Relaxed point defects in AgTaWO6 (R3)

Each is one defect in a periodic cell, named by the atoms that it adds and removes. Nearby atoms may have rearranged, and its site needn't be the most stable one. Unless it was free, the lattice is the bulk crystal's, which may come from another functional.

One O vacancy (Ag6O35Ta6W6, charge +2), loosely relaxed in r2SCAN:
53
Lattice="5.4438 -6.286 -4.5202 -2.7219 7.8575 -4.5202 5.4438 6.286 4.5202" pbc="T T T"
O 1.583 2.514 -6.898
O 4.274 2.211 -6.753
O -0.004 4.653 -6.639
Ta 2.723 1.447 -5.56
Ta 5.456 6.258 -5.578
O 6.591 0.993 -4.592
O 3.835 5.678 -4.624
O 5.736 -1.548 -4.522
Ag 5.419 3.106 -4.547
O 2.937 3.206 -4.546
Ag 0.138 3.438 -4.484
O 6.655 5.215 -4.505
O 0.284 7.803 -4.498
Ag 2.696 7.824 -4.494
Ag 8.15 7.812 -4.514
O 5.663 7.859 -4.465
O 3.923 0.497 -4.44
W -0.082 9.419 -3.373
W 2.925 4.622 -3.255
W 8.147 4.632 -3.337
W 5.469 0.009 -3.246
W 5.519 9.339 -3.216
O 1.431 3.868 -2.477
O 7.992 -3.141 -2.386
O 1.444 -0.48 -2.412
O 2.544 6.289 -2.442
O 7.998 6.281 -2.356
O 1.486 8.872 -2.374
O 6.94 -0.591 -2.331
O 5.321 1.579 -2.314
O -1.275 4.137 -2.308
O 4.259 -0.951 -2.218
O 6.964 3.771 -2.243
O 4.255 4.117 -2.237
O 4.321 8.475 -2.158
Ta 2.494 -1.411 -1.262
Ta 2.579 7.882 -1.169
Ta -0.072 3.19 -1.038
Ta 5.532 3.09 -0.887
O 1.238 2.059 -0.051
O 3.926 2.53 -0.052
O 6.562 7.319 -0.084
O 3.942 11.971 -0.061
O 9.356 2.589 -0.011
Ag 2.673 4.654 0
O 5.71 4.749 0.04
Ag 8.151 4.687 0.04
O 3.846 6.751 -0.032
O 2.966 9.428 0.004
O 6.71 2.093 0.161
W 5.246 6.404 1.082
O 5.203 7.908 2.112
O 4.234 5.402 2.29

One O vacancy (Ag6O35Ta6W6, charge +3, atomic moments summing to 0.9 μB), loosely relaxed in r2SCAN:
53
Lattice="5.4438 -6.286 -4.5202 -2.7219 7.8575 -4.5202 5.4438 6.286 4.5202" pbc="T T T"
O 1.577 2.528 -6.889
O 4.261 2.194 -6.759
O -0.027 4.649 -6.597
Ta 2.71 1.434 -5.575
Ta 5.477 6.245 -5.606
O 6.599 1.01 -4.596
Ag 5.429 3.122 -4.569
O 3.845 5.703 -4.597
Ag 2.713 -1.561 -4.488
O 5.755 -1.549 -4.527
O 2.959 3.214 -4.549
Ag 0.151 3.583 -4.5
O 6.666 5.226 -4.511
O 0.298 7.807 -4.49
Ag 2.632 7.761 -4.523
O 5.708 7.871 -4.472
O 3.924 0.499 -4.449
Ag 8.21 7.59 -4.395
W -0.106 9.419 -3.372
W 5.506 0.06 -3.267
W 8.138 4.545 -3.336
W 2.948 4.596 -3.266
W 5.514 9.314 -3.252
O 1.419 3.878 -2.506
O 7.952 -3.158 -2.369
O 1.442 -0.454 -2.382
O 2.527 6.294 -2.439
O 7.985 6.29 -2.382
O 1.472 8.886 -2.369
O 6.943 -0.575 -2.331
O 5.315 1.58 -2.29
O -1.29 4.139 -2.301
O 4.273 -0.948 -2.245
O 6.956 3.74 -2.243
O 4.259 4.105 -2.227
O 4.316 8.465 -2.17
Ta 2.565 -1.39 -1.321
Ta 2.588 7.85 -1.24
Ta -0.071 3.19 -1.007
Ta 5.513 3.106 -0.846
O 1.197 2.014 -0.053
O 6.547 7.348 -0.074
O 3.895 2.552 -0.03
O 9.336 2.624 0.014
Ag 2.673 4.659 -0.022
O 5.735 4.76 0.046
O 3.845 6.757 -0.028
O 2.975 9.435 -0.01
O 3.976 11.99 -0.043
O 6.694 2.076 0.174
W 5.246 6.441 1.088
O 5.168 7.918 2.122
O 4.232 5.391 2.286

One Ag vacancy (Ag5O36Ta6W6, charge -1), loosely relaxed in r2SCAN:
53
Lattice="5.4438 -6.286 -4.5202 -2.7219 7.8575 -4.5202 5.4438 6.286 4.5202" pbc="T T T"
O 4.245 2.2 -6.783
O 1.476 2.569 -6.835
Ta -0.059 6.166 -5.645
Ta 5.45 6.158 -5.622
Ta 2.721 1.597 -5.512
O 6.623 0.993 -4.57
O 3.909 5.718 -4.562
O 5.695 -1.547 -4.513
O 3.934 0.506 -4.507
Ag -0.01 3.15 -4.492
Ag 5.452 3.135 -4.477
O 3.007 3.186 -4.524
O 1.229 5.245 -4.519
O 6.679 5.233 -4.503
W -0.026 9.308 -3.387
W 5.506 9.288 -3.375
W 5.46 -0.027 -3.311
W 2.714 4.756 -3.285
W 8.18 4.795 -3.265
O 7.991 -3.15 -2.353
O 5.269 1.594 -2.367
O 2.534 6.311 -2.352
O 1.456 -0.567 -2.324
O 6.917 -0.578 -2.328
O 1.501 3.79 -2.275
O 6.952 3.815 -2.263
O 4.17 4.146 -2.324
O -1.265 4.159 -2.292
O 7.972 6.329 -2.343
O 4.253 8.496 -2.259
O 1.469 8.838 -2.33
O 4.243 -0.911 -2.248
Ta -0.004 3.09 -1.041
Ta 5.453 3.117 -1.037
Ta 2.708 7.921 -1.017
O 2.965 0.008 -0.016
Ag 5.44 0.004 0.002
O 8.381 0.013 -0.011
O 1.263 2.13 0.016
O 6.676 2.101 0.004
O 9.361 2.546 -0.041
O 3.921 2.559 -0.041
Ag 2.729 4.695 0.016
Ag 8.16 4.684 0.043
O 5.695 4.759 0.005
O 3.935 6.809 0.017
O 6.625 7.306 -0.038
O 2.978 9.458 0.029
O 3.918 11.942 -0.038
W 5.423 6.271 1.226
O 7.984 3.156 2.132
O 5.257 7.887 2.16
O 4.227 5.364 2.263

One Ta vacancy (Ag6O36Ta5W6, charge -5), loosely relaxed in r2SCAN:
53
Lattice="5.4438 -6.286 -4.5202 -2.7219 7.8575 -4.5202 5.4438 6.286 4.5202" pbc="T T T"
Ag 2.748 1.564 -8.717
O 1.509 2.768 -6.891
O 4.332 2.098 -6.838
Ta 0.001 6.282 -5.56
Ag 5.34 3.016 -4.647
Ag 0.102 3.156 -4.574
O 6.629 5.105 -4.59
O 5.776 -1.577 -4.486
O 6.616 1.034 -4.548
O 1.215 5.227 -4.509
O 3.933 5.772 -4.512
Ag 2.756 7.837 -4.481
O 3.967 0.334 -4.441
O 3.116 3.261 -4.422
W 5.333 0.01 -3.393
W 2.802 4.638 -3.384
W 8.076 4.693 -3.357
W -0.039 9.388 -3.255
W 5.524 9.458 -3.277
O 7.845 6.198 -2.485
O 2.489 6.363 -2.354
O 7.887 -3.146 -2.334
O 1.537 -0.524 -2.314
O 6.957 -0.55 -2.29
O 5.173 1.596 -2.349
O 6.933 3.665 -2.315
O 1.487 3.761 -2.28
O -1.262 4.127 -2.349
O 4.295 8.468 -2.263
O 1.514 8.922 -2.334
O 4.317 -0.988 -2.177
O 4.183 4.25 -2.198
Ta 8.184 -1.484 -1.149
Ta -0.016 3.134 -1.101
Ta 2.744 7.787 -1.069
Ta 5.419 3.085 -1.03
Ag 8.092 4.858 -0.186
O 3.879 2.616 -0.057
O 9.28 2.689 -0.066
O 3.081 9.415 -0.066
O 3.917 12 -0.064
O 8.49 0.043 0.02
O 3.025 0.054 -0.037
O 6.629 2.049 -0.018
O 1.197 2.091 0.01
Ag 2.702 4.7 0.046
O 5.766 4.714 0.034
O 3.891 6.725 0.046
O 6.42 7.377 0.054
W 5.549 6.325 1.158
O 7.894 3.22 2.14
O 4.255 5.27 2.279
O 5.166 7.783 2.327

One Ta vacancy (Ag6O36Ta5W6, charge -4, atomic moments summing to 1 μB), loosely relaxed in r2SCAN:
53
Lattice="5.4438 -6.286 -4.5202 -2.7219 7.8575 -4.5202 5.4438 6.286 4.5202" pbc="T T T"
Ag 2.746 1.698 -8.271
O 4.332 2.109 -6.901
O 1.359 2.892 -6.709
Ta 0.022 6.334 -5.513
Ag 5.22 2.833 -4.757
O 6.663 5.035 -4.666
Ag 0.152 3.098 -4.554
O 4.057 0.395 -4.505
O 6.682 1.004 -4.512
O 1.241 5.209 -4.535
O 3.983 5.74 -4.461
Ag 2.771 7.818 -4.485
O 5.817 -1.628 -4.445
O 3.088 3.237 -4.408
O 5.962 7.88 -4.421
W 8.067 4.663 -3.471
W 5.372 -0.092 -3.445
W 2.801 4.631 -3.387
W 0.026 9.505 -3.276
W 5.473 9.592 -3.244
O 7.812 6.214 -2.565
O 7.857 -3.093 -2.361
O 5.174 1.579 -2.377
O 2.443 6.38 -2.371
O 6.905 3.695 -2.348
O 1.471 3.765 -2.259
O -1.302 4.141 -2.284
O 4.206 8.499 -2.345
O 1.465 8.978 -2.26
O 4.279 -0.998 -2.235
O 1.503 -0.49 -2.225
O 6.949 -0.5 -2.177
O 4.153 4.235 -2.165
Ta -0.071 3.067 -1.193
Ta 8.211 -1.405 -1.087
Ta 5.451 3.017 -1.138
Ta 2.785 7.749 -1.088
Ag 8.02 5.126 -0.37
O 6.664 2.011 -0.087
O 3.88 2.573 -0.071
O 3.085 0.043 0.004
O 1.146 1.985 0
O 9.293 2.669 -0.024
Ag 2.721 4.701 0.023
O 3.946 6.7 -0.025
O 3.145 9.408 -0.031
O 3.943 11.982 -0.033
O 5.782 4.648 0.065
O 6.482 7.295 0.07
W 5.581 6.227 1.143
O 7.774 3.306 2.108
O 4.227 5.259 2.245
O 5.12 7.794 2.255

One W vacancy (Ag6O36Ta6W5, charge -6), loosely relaxed in r2SCAN:
53
Lattice="5.4438 -6.286 -4.5202 -2.7219 7.8575 -4.5202 5.4438 6.286 4.5202" pbc="T T T"
O 4.192 1.832 -6.773
O 1.532 2.636 -6.818
Ta 2.816 1.524 -5.655
Ta -0.015 6.292 -5.568
Ta 5.454 6.254 -5.625
Ag 5.42 3.209 -5.462
Ag 2.709 -1.588 -4.461
O 5.748 -1.485 -4.496
O 6.601 1.017 -4.513
Ag 0.028 3.158 -4.525
O 3.042 3.172 -4.515
O 1.235 5.149 -4.536
O 6.654 5.176 -4.515
O 3.871 5.839 -4.475
O 3.87 0.468 -4.415
Ag -2.386 7.878 -4.383
Ag 2.479 8.085 -4.339
W 2.787 4.697 -3.36
W 5.448 0.043 -3.268
W 8.132 4.639 -3.308
W 5.483 9.374 -3.324
O 4.257 4.204 -2.369
O 7.754 -2.845 -2.345
O 4.274 -1.043 -2.302
O 1.465 -0.56 -2.325
O 5.115 1.597 -2.347
O 6.973 3.627 -2.342
O 1.537 3.754 -2.286
O -1.271 4.27 -2.291
O 2.468 6.229 -2.275
O 7.775 6.196 -2.27
O 6.884 -0.373 -2.188
O 4.363 8.361 -2.211
O 1.762 8.934 -2.234
Ta 2.672 7.852 -1.116
Ta 5.396 3.13 -0.997
Ta 0.043 3.155 -1.014
O 3.062 -0.109 -0.083
O 3.902 2.718 -0.129
O 8.54 0.095 0.026
O 6.656 2.02 0.026
O 1.061 2.076 -0.045
O 9.287 2.663 -0.038
O 5.812 4.747 -0.005
O 6.552 7.33 -0.004
O 3.85 11.96 -0.048
Ag 2.652 4.54 0.114
O 3.932 6.629 0.054
O 3.103 9.364 0.108
W 5.429 6.353 1.17
O 5.158 7.925 2.141
O 7.906 3.093 2.16
O 4.285 5.369 2.34

One W vacancy (Ag6O36Ta6W5, charge -5, atomic moments summing to 0.9 μB), loosely relaxed in r2SCAN:
53
Lattice="5.4438 -6.286 -4.5202 -2.7219 7.8575 -4.5202 5.4438 6.286 4.5202" pbc="T T T"
O 1.543 2.623 -6.84
O 4.249 1.978 -6.599
Ta 2.788 1.413 -5.66
Ta 0.017 6.23 -5.616
Ta 5.424 6.245 -5.621
Ag 5.471 3.282 -5.402
O 1.221 5.1 -4.574
O 5.722 -1.494 -4.453
O 6.612 0.982 -4.524
O 3.014 3.121 -4.472
O 6.612 5.117 -4.539
O 3.841 5.798 -4.515
O 0.291 7.641 -4.47
O 3.853 0.414 -4.409
Ag -2.124 7.902 -4.251
W 2.79 4.628 -3.406
W 8.176 4.571 -3.388
W 5.47 0.078 -3.26
W 5.51 9.337 -3.336
O 7.778 -2.802 -2.408
O 5.122 1.645 -2.392
O 4.263 4.237 -2.377
O 7.838 6.235 -2.358
O 1.475 -0.534 -2.301
O 6.982 3.677 -2.328
O 1.53 3.779 -2.27
O -1.266 4.274 -2.31
O 2.447 6.234 -2.323
O 4.272 -0.992 -2.234
O 6.877 -0.348 -2.171
O 4.362 8.359 -2.222
O 1.75 8.941 -2.188
Ta 2.687 7.742 -1.172
Ta 0.03 3.183 -1
Ta 5.431 3.195 -1.013
O 3.897 2.722 -0.192
O 9.265 2.644 -0.058
O 3.822 11.929 -0.114
O 8.522 0.079 0.015
O 6.611 1.982 0.007
O 1.07 2.108 -0.044
O 5.817 4.754 0.024
O 6.554 7.332 0.001
Ag 5.469 9.404 -0.029
Ag 2.65 4.523 0.088
Ag 8.151 4.679 0.061
O 3.937 6.639 0.055
O 3.096 9.333 0.107
Ag 4.956 0.505 0.193
W 5.423 6.364 1.229
O 7.899 3.095 2.13
O 5.159 7.939 2.155
O 4.287 5.381 2.352

One interstitial O atom (Ag6O37Ta6W6, charge -2), loosely relaxed in r2SCAN:
55
Lattice="5.4438 -6.286 -4.5202 -2.7219 7.8575 -4.5202 5.4438 6.286 4.5202" pbc="T T T"
O 4.204 2.294 -6.792
O 1.344 2.533 -6.81
O 1.888 5.165 -6.449
Ta 0.42 5.937 -5.865
Ta 5.347 6.15 -5.661
Ta 2.718 1.67 -5.623
O 4.032 0.578 -4.66
Ag 2.756 -1.526 -4.558
O 6.708 0.893 -4.613
Ag 5.465 3.21 -4.597
O 2.941 3.174 -4.454
O 6.706 5.237 -4.518
O 3.904 5.671 -4.502
Ag 2.695 7.77 -4.545
O 5.624 -1.556 -4.424
O 0.286 7.754 -4.441
O 1.074 5.147 -4.134
W 0.094 9.266 -3.473
W 5.425 0.137 -3.378
W 8.285 4.834 -3.416
W 5.372 9.297 -3.439
W 2.664 4.699 -3.204
O 5.392 1.794 -2.573
O 8.026 -3.111 -2.387
O 8.036 6.366 -2.405
O 4.167 8.368 -2.37
O 1.475 -0.659 -2.271
O 4.044 -0.386 -2.286
O -1.215 4.139 -2.289
O 4.219 4.161 -2.27
O 2.56 6.284 -2.297
O 1.44 8.847 -2.266
O 6.788 -0.559 -2.246
O 7.017 3.877 -2.196
O 1.618 3.728 -2.041
Ta 5.543 3.227 -1.136
Ta -0.033 3.151 -0.97
Ta 2.804 7.846 -1.01
O 6.645 1.956 -0.117
O 3.937 2.463 -0.103
O 3.982 11.874 -0.067
Ag 0.069 -0.057 -0.042
O 8.481 -0.027 -0.034
O 1.216 2.042 0.025
O 9.303 2.536 -0.027
O 4.025 6.8 0.004
O 6.712 7.214 -0.015
O 3.004 9.412 0.046
Ag 2.751 4.674 0.117
O 5.721 4.697 0.075
Ag 5.45 9.347 0.06
W 5.531 6.259 1.295
O 7.667 3.029 2.065
O 5.317 7.884 2.188
O 4.209 5.393 2.255

One interstitial O atom (Ag6O37Ta6W6, charge -1, atomic moments summing to 0.9 μB), loosely relaxed in r2SCAN:
55
Lattice="5.4438 -6.286 -4.5202 -2.7219 7.8575 -4.5202 5.4438 6.286 4.5202" pbc="T T T"
O 4.171 2.247 -6.912
O 1.37 2.554 -6.783
O 2.048 5.513 -6.136
Ta 0.256 6.085 -5.754
Ta 2.76 1.622 -5.592
Ta 5.41 6.11 -5.637
O 4.146 0.639 -4.764
O 6.732 5.231 -4.59
Ag 2.764 7.79 -4.559
O 5.73 -1.57 -4.481
O 1.339 0.895 -4.469
O 6.742 0.943 -4.502
O 3.005 3.18 -4.494
Ag 5.494 3.159 -4.515
O 0.364 7.788 -4.535
O 3.982 5.66 -4.432
O 1.04 5.057 -4.231
W 5.457 0.08 -3.374
W 8.298 4.794 -3.369
W 0.089 9.289 -3.441
W 5.449 9.325 -3.42
W 2.703 4.699 -3.236
O 3.864 -0.643 -2.659
O 7.962 -3.15 -2.383
O 5.228 1.644 -2.411
O 7.957 6.324 -2.385
O 4.163 8.453 -2.365
O 6.931 3.812 -2.305
O -1.26 4.148 -2.264
O 2.481 6.297 -2.346
O 6.715 -0.583 -2.2
O 4.162 4.157 -2.224
O 1.408 8.824 -2.247
O 1.348 -0.633 -2.131
O 1.584 3.703 -2.146
Ta 5.532 3.187 -1.099
Ta 0.035 3.125 -1
Ta 2.814 7.853 -1.037
O 6.688 2.035 -0.082
Ag 8.17 4.733 -0.083
O 4.059 6.796 -0.074
O 8.461 -0.004 -0.016
O 1.25 2.027 -0.039
O 3.943 2.514 -0.031
O 9.353 2.554 -0.002
Ag 5.46 9.292 0.028
O 3.02 9.423 0.023
O 3.979 11.926 -0.013
Ag 2.747 14.091 -0.011
Ag 2.752 4.687 0.08
O 5.747 4.703 0.077
W 5.499 6.257 1.277
O 7.816 3.1 2.123
O 5.247 7.893 2.145
O 4.113 5.406 2.182

One interstitial Ag atom (Ag7O36Ta6W6, charge +1), loosely relaxed in r2SCAN:
55
Lattice="5.4438 -6.286 -4.5202 -2.7219 7.8575 -4.5202 5.4438 6.286 4.5202" pbc="T T T"
Ag 2.722 1.557 -9.015
O 4.253 2.185 -6.788
O 1.479 2.62 -6.846
Ag 2.731 4.696 -6.77
Ta -0.047 6.216 -5.597
Ta 5.469 6.221 -5.583
Ta 2.709 1.535 -5.542
O 6.61 1.016 -4.56
O 3.901 5.722 -4.578
Ag 2.722 -1.579 -4.495
O 5.705 -1.542 -4.518
O 3.925 0.517 -4.489
Ag -0.003 3.142 -4.498
Ag 5.426 3.145 -4.5
O 2.988 3.191 -4.545
O 1.224 5.231 -4.526
O 6.672 5.218 -4.512
Ag 2.726 7.834 -4.531
W 5.406 9.364 -3.35
W 5.468 0.018 -3.308
W 2.72 4.72 -3.28
W 8.165 4.7 -3.28
W 0.041 9.334 -3.337
O 7.929 -3.142 -2.354
O 2.524 6.313 -2.362
O 7.959 6.304 -2.357
O 4.264 -0.971 -2.262
O 1.475 -0.557 -2.327
O 6.919 -0.553 -2.325
O 5.233 1.585 -2.341
O 1.514 3.784 -2.272
O 6.951 3.77 -2.269
O -1.261 4.148 -2.319
O 4.184 4.146 -2.314
O 4.25 8.467 -2.255
O 1.482 8.864 -2.321
Ta -0.012 3.113 -1.049
Ta 5.416 3.141 -1.029
Ta 2.73 7.845 -1.005
O 2.988 0.031 -0.017
O 8.44 0.019 0.003
O 1.203 2.089 0.025
O 6.656 2.073 0.013
O 3.896 2.585 -0.026
O 9.342 2.583 -0.04
Ag 2.708 4.696 0.036
O 5.721 4.748 0.003
O 3.929 6.78 0.021
O 6.605 7.295 -0.049
O 2.998 9.46 0.001
O 3.895 12.011 -0.037
W 5.454 6.275 1.217
O 7.948 3.146 2.157
O 5.249 7.876 2.158
O 4.249 5.345 2.26

One interstitial Ag atom (Ag7O36Ta6W6, charge +2, atomic moments summing to 0.9 μB), loosely relaxed in r2SCAN:
55
Lattice="5.4438 -6.286 -4.5202 -2.7219 7.8575 -4.5202 5.4438 6.286 4.5202" pbc="T T T"
Ag 2.72 1.586 -8.984
O 1.492 2.648 -6.856
O 4.275 2.182 -6.791
Ag 2.775 4.626 -6.751
Ta -0.061 6.18 -5.642
Ta 5.474 6.202 -5.6
Ta 2.7 1.533 -5.539
O 6.59 1.043 -4.557
O 3.009 3.196 -4.563
O 3.884 5.75 -4.586
Ag 2.749 -1.582 -4.49
O 5.727 -1.542 -4.518
O 3.911 0.509 -4.482
Ag 0.031 3.148 -4.501
Ag 5.384 3.197 -4.517
O 1.218 5.216 -4.532
O 6.658 5.186 -4.525
O 5.733 7.862 -4.508
W 0.072 9.278 -3.359
W 5.38 9.332 -3.374
W 5.459 0.054 -3.278
W 2.702 4.742 -3.266
W 8.178 4.708 -3.28
O 7.893 -3.119 -2.39
O 2.506 6.318 -2.361
O 7.951 6.312 -2.368
O 4.275 -0.986 -2.262
O 1.48 -0.53 -2.321
O 6.924 -0.532 -2.327
O 5.212 1.591 -2.327
O 1.518 3.781 -2.269
O 6.959 3.767 -2.272
O -1.256 4.165 -2.323
O 4.184 4.158 -2.313
O 1.497 8.881 -2.316
O 4.261 8.452 -2.246
Ta -0.017 3.132 -1.027
Ta 5.433 3.198 -1.033
Ta 2.73 7.842 -0.963
O 6.588 7.305 -0.06
O 3.019 0.021 -0.023
Ag 5.46 -0.026 -0.027
O 1.194 2.069 0.014
O 6.652 2.056 0.006
O 3.904 2.611 -0.016
O 9.331 2.593 -0.044
O 5.756 4.749 0.015
O 3.902 6.723 0.027
O 3.028 9.453 0.009
O 3.884 12.027 -0.046
Ag 2.655 4.587 0.077
W 5.446 6.302 1.24
O 7.933 3.145 2.148
O 5.23 7.892 2.139
O 4.262 5.342 2.277

One interstitial Ta atom (Ag6O36Ta7W6, charge +5), loosely relaxed in r2SCAN:
55
Lattice="5.4438 -6.286 -4.5202 -2.7219 7.8575 -4.5202 5.4438 6.286 4.5202" pbc="T T T"
O 4.297 2.056 -6.825
O 1.753 3.075 -6.815
O 4.665 4.695 -6.791
Ta 2.741 4.711 -6.272
Ta -0.169 6.257 -5.666
Ta 2.743 1.459 -5.52
Ta 5.574 6.305 -5.548
O 3.109 3.311 -4.732
O 1.34 5.09 -4.741
O 3.756 5.741 -4.73
O 6.634 1.017 -4.563
O 5.771 -1.569 -4.547
Ag 2.717 -1.531 -4.475
Ag 5.496 3.121 -4.508
O 6.657 5.184 -4.535
Ag 8.151 7.834 -4.467
O 3.908 0.503 -4.41
O 5.765 7.841 -4.419
W 5.625 0.082 -3.36
W 0.002 9.235 -3.387
W 8.128 4.683 -3.211
W 2.691 4.753 -3.203
O 1.506 -0.556 -2.373
O 1.472 3.744 -2.365
O 4.177 4.124 -2.364
O 2.48 6.323 -2.377
O 7.9 6.342 -2.375
O 4.538 -1.481 -2.291
O 7.004 -0.484 -2.341
O 6.912 3.745 -2.257
O -1.3 4.15 -2.289
O 1.46 8.934 -2.299
O 5.166 1.451 -2.237
O 4.365 8.471 -2.214
Ta 2.826 7.974 -1.082
Ta 0.006 3.135 -1.026
Ta 5.324 3.181 -1.01
O 6.603 7.332 -0.056
O 3.067 0.002 -0.045
Ag 5.444 0.025 -0.049
O 1.191 2.032 0.004
O 6.653 2.049 0.008
O 9.32 2.608 -0.046
O 5.717 4.728 -0.018
O 3.928 6.79 -0.004
O 2.979 9.472 0.021
O 3.941 11.997 -0.011
O 3.84 2.653 0.067
Ag 2.712 4.699 0.075
Ag 5.401 9.42 0.054
W 8.075 1.639 1.087
W 5.392 6.329 1.164
O 7.841 3.136 2.142
O 4.235 5.27 2.217
O 5.214 7.819 2.176

One interstitial W atom (Ag6O36Ta6W7, charge +6), loosely relaxed in r2SCAN:
55
Lattice="5.4438 -6.286 -4.5202 -2.7219 7.8575 -4.5202 5.4438 6.286 4.5202" pbc="T T T"
Ag 2.71 1.568 -8.964
O 4.309 2.031 -6.831
O 1.847 3.194 -6.806
O 4.526 4.696 -6.773
W 2.749 4.693 -6.191
Ta -0.233 6.225 -5.671
Ta 2.795 1.425 -5.481
Ta 5.582 6.357 -5.522
O 3.117 3.311 -4.692
O 1.343 5.071 -4.715
O 3.746 5.744 -4.692
O 5.769 -1.536 -4.572
O 6.661 1.067 -4.568
Ag 2.698 -1.544 -4.488
Ag 5.503 3.144 -4.515
O 6.639 5.192 -4.525
O 3.931 0.465 -4.38
O 5.799 7.857 -4.402
W 5.694 0.097 -3.417
W 0.004 9.176 -3.429
W 8.109 4.677 -3.196
W 2.663 4.786 -3.177
O 1.504 -0.568 -2.368
O 1.464 3.745 -2.353
O 4.168 4.158 -2.361
O 4.61 -1.65 -2.29
O 7.025 -0.48 -2.338
O -1.31 4.144 -2.284
O 2.452 6.341 -2.345
O 7.897 6.345 -2.349
O 1.46 8.949 -2.313
O 5.178 1.443 -2.239
O 6.901 3.736 -2.245
O 4.399 8.47 -2.23
Ta 5.263 3.179 -1.057
Ta 2.87 8.035 -1.131
Ta 0.014 3.12 -1.045
O 3.105 -0.044 -0.054
Ag 5.446 0.013 -0.089
O 9.302 2.596 -0.069
O 6.625 7.33 -0.054
O 1.213 2.026 -0.019
O 6.617 2.038 -0.006
O 5.695 4.718 -0.018
O 3.932 6.812 -0.017
O 2.992 9.501 0.01
O 3.904 12.009 0
O 3.812 2.646 0.057
Ag 2.709 4.695 0.092
Ag 5.41 9.399 0.074
W 8.036 1.685 1.019
W 5.371 6.322 1.127
O 7.817 3.126 2.14
O 4.227 5.273 2.219
O 5.227 7.807 2.182

O in place of one Ag atom (Ag5O37Ta6W6, charge +1), loosely relaxed in r2SCAN:
54
Lattice="5.4438 -6.286 -4.5202 -2.7219 7.8575 -4.5202 5.4438 6.286 4.5202" pbc="T T T"
O 4.202 2.277 -6.816
O 4.065 -2.074 -6.7
O 1.402 2.58 -6.71
Ta 5.345 6.138 -5.75
Ta 0.016 6.084 -5.614
Ta 2.711 1.609 -5.532
O 4.03 0.494 -4.612
O 6.684 0.853 -4.576
O 1.286 5.173 -4.572
O 6.704 5.201 -4.626
O 3.963 5.573 -4.57
O 5.679 -1.682 -4.401
Ag 2.697 -1.577 -4.436
O 3.003 3.108 -4.413
Ag 5.433 3.134 -4.446
O 0.427 7.758 -4.351
O 5.629 7.772 -4.416
W 8.049 4.865 -3.365
W 0.075 9.233 -3.367
W 5.504 9.237 -3.4
W 5.392 0.045 -3.32
W 2.744 4.736 -3.231
O 7.912 -3.115 -2.501
O 2.536 6.378 -2.451
O 5.29 1.642 -2.408
O 7.93 6.394 -2.436
O 4.123 -0.805 -2.268
O 6.832 -0.571 -2.252
O 1.459 3.849 -2.24
O 6.858 3.923 -2.234
O 4.137 4.18 -2.182
O 4.203 8.588 -2.21
O 1.435 8.932 -2.185
O 1.336 -0.199 -1.826
Ta -0.176 3.235 -1.144
Ta 5.492 3.16 -0.965
Ta 2.696 7.935 -1.025
O 0.699 0.384 -0.619
O 1.242 1.69 -0.364
O 3.97 6.69 -0.111
Ag 5.516 -0.037 -0.025
O 6.702 2.061 -0.017
O 9.394 2.416 -0.024
O 3.904 2.493 -0.049
Ag 2.629 4.6 -0.01
O 6.742 7.118 0.037
Ag 5.427 9.447 -0.01
O 3.97 11.829 0.005
O 5.763 4.677 0.241
O 2.943 9.362 0.154
W 5.271 6.366 1.145
O 5.131 8.015 1.934
O 7.965 3.245 2.082
O 4.165 5.461 2.277

O in place of one Ag atom (Ag5O37Ta6W6, charge +3), loosely relaxed in r2SCAN:
54
Lattice="5.4438 -6.286 -4.5202 -2.7219 7.8575 -4.5202 5.4438 6.286 4.5202" pbc="T T T"
O 4.089 -2.038 -6.747
O 4.249 2.308 -6.742
O 1.44 2.593 -6.743
Ta 0.044 6.105 -5.618
Ta 2.715 1.602 -5.484
O 4.023 0.464 -4.595
O 6.663 0.85 -4.594
O 6.662 5.189 -4.623
O 3.934 5.573 -4.631
Ag 5.419 3.153 -4.46
O 1.239 5.163 -4.499
O 5.742 -1.735 -4.383
Ag 2.773 -1.583 -4.448
O 2.946 3.103 -4.361
Ag 0.035 3.187 -4.43
O 5.599 7.788 -4.428
O 0.428 7.773 -4.34
W 8.079 4.91 -3.404
W 5.415 0.065 -3.301
W 2.826 4.814 -3.259
W 0.079 9.22 -3.32
W 5.497 9.272 -3.316
O 2.572 6.442 -2.492
O 7.942 6.412 -2.456
O 5.266 1.655 -2.414
O 6.848 -0.517 -2.255
O 4.154 -0.827 -2.25
O 6.893 3.92 -2.213
O 4.199 4.262 -2.226
O 4.239 8.593 -2.174
O 1.472 8.989 -2.192
O 1.57 3.903 -2.026
O 1.342 -0.229 -1.854
Ta 8.121 -1.576 -1.169
Ta -0.261 3.117 -1.235
Ta 5.567 3.176 -1.027
Ta 2.692 7.927 -0.983
O 0.684 0.307 -0.629
O 1.192 1.623 -0.332
O 9.325 2.443 -0.072
O 3.818 2.613 -0.111
O 3.967 6.671 -0.107
Ag 5.482 0.036 -0.025
O 6.652 2.057 0.004
Ag 2.246 3.979 -0.042
O 6.731 7.116 0.015
O 3.943 11.839 -0.047
O 5.811 4.677 0.247
O 2.943 9.364 0.164
W 5.281 6.294 1.09
O 2.447 3.28 1.896
O 5.159 8.016 1.912
O 7.992 3.233 2.077
O 4.184 5.451 2.271
